Relaxed structures: Fm-3m ScAs(100) on P42/nmc Zn3P2(100)

6 cells of ScAs(100) on 1 of Zn3P2(100), with [011] along [010]; the film is strained by +3.4% and −2.6% in the plane and +0.0% along its normal. The learned potential PET-MAD placed the film on the substrate, for up to three pairs of terminations. DFT then relaxed up to 6 Å on each side of the interface, with the rest of the substrate held and the rest of the film rigid, and the same atoms of each slab alone.

The slab of P42/nmc Zn3P2(100) alone (48 P and 72 Zn atoms), relaxed in r2SCAN+rVV10:
120
Lattice="7.9961 0 0 0 11.3062 0 0 0 38.4" pbc="T T F"
P 1.868 5.682 7.127
P 6.143 5.693 7.129
Zn 0.001 4.267 7.256
Zn 4.002 6.515 7.438
Zn 0.012 6.919 7.804
P 0 2.755 9.007
P 4.002 2.763 9.002
P 4.002 8.327 9.017
Zn 2.422 4.658 9.131
Zn 5.589 4.655 9.127
P 0.006 8.652 9.28
Zn 1.945 1.69 9.49
Zn 6.054 1.685 9.485
Zn 2.117 9.416 9.603
Zn 5.89 9.411 9.597
Zn 4.002 6.843 10.853
Zn 0.002 6.969 10.944
P 2.046 0.014 11.128
P 5.97 0.012 11.124
Zn 0.009 3.934 11.101
Zn 4.006 1.81 11.163
P 1.957 5.619 11.26
P 6.043 5.62 11.259
Zn 0.01 10.103 11.469
Zn 4.009 10.144 11.654
Zn 1.738 1.206 13.201
Zn 6.259 1.206 13.201
P 0 2.788 13.201
P 3.998 2.774 13.201
Zn 2.259 4.346 13.201
Zn 5.737 4.346 13.201
Zn 1.973 7.309 13.201
Zn 6.023 7.309 13.201
P 3.998 8.427 13.201
P 0 8.518 13.201
Zn 3.998 9.999 14.94
Zn 0 10.1 14.939
P 2.03 0 15.231
P 5.967 0 15.231
Zn 3.998 1.656 15.226
Zn 0 3.997 15.174
P 1.969 5.653 15.17
P 6.028 5.653 15.17
Zn 3.998 6.86 15.462
Zn 0 6.96 15.46
Zn 1.739 1.307 17.199
Zn 6.257 1.307 17.199
P 0 2.879 17.199
P 3.998 2.865 17.199
Zn 2.261 4.447 17.199
Zn 5.736 4.447 17.199
P 3.998 8.441 17.199
P 0 8.532 17.199
Zn 2.025 9.65 17.199
Zn 5.971 9.65 17.199
Zn 3.998 6.86 18.937
Zn 0 6.96 18.939
P 2.03 0 19.168
P 5.967 0 19.168
Zn 3.998 1.656 19.172
Zn 0 3.997 19.224
P 1.969 5.653 19.229
P 6.028 5.653 19.229
Zn 3.998 9.999 19.458
Zn 0 10.1 19.46
Zn 1.738 1.206 21.197
Zn 6.259 1.206 21.197
P 0 2.788 21.197
P 3.998 2.774 21.197
Zn 2.259 4.346 21.197
Zn 5.737 4.346 21.197
Zn 1.973 7.309 21.197
Zn 6.023 7.309 21.197
P 3.998 8.427 21.197
P 0 8.518 21.197
Zn 3.998 9.999 22.936
Zn 0 10.1 22.935
P 2.03 0 23.227
P 5.967 0 23.227
Zn 3.998 1.656 23.222
Zn 0 3.997 23.17
P 1.969 5.653 23.166
P 6.028 5.653 23.166
Zn 3.998 6.86 23.458
Zn 0 6.96 23.456
Zn 1.739 1.307 25.195
Zn 6.257 1.307 25.195
P 0 2.879 25.195
P 3.998 2.865 25.195
Zn 2.261 4.447 25.195
Zn 5.736 4.447 25.195
P 3.998 8.441 25.195
P 0 8.532 25.195
Zn 2.025 9.65 25.195
Zn 5.971 9.65 25.195
Zn 7.994 6.822 26.753
Zn 3.995 6.868 26.94
P 2.032 0.038 27.155
P 5.958 0.038 27.154
Zn 7.994 3.836 27.244
Zn 3.994 1.727 27.291
P 1.966 5.642 27.253
P 6.025 5.642 27.252
Zn 3.995 10.021 27.494
Zn 7.993 10.106 27.555
Zn 1.897 7.54 28.816
Zn 6.092 7.54 28.816
Zn 2.048 3.982 28.904
Zn 5.94 3.98 28.902
P 3.994 8.324 29.136
Zn 1.556 0.975 29.312
Zn 6.429 0.975 29.311
P 3.994 2.918 29.369
P 7.992 2.902 29.407
P 7.992 8.609 29.38
Zn 3.992 10.053 30.626
Zn 7.989 10.416 30.946
Zn 3.991 1.39 31.099
P 2.126 11.275 31.329
P 5.857 11.276 31.328
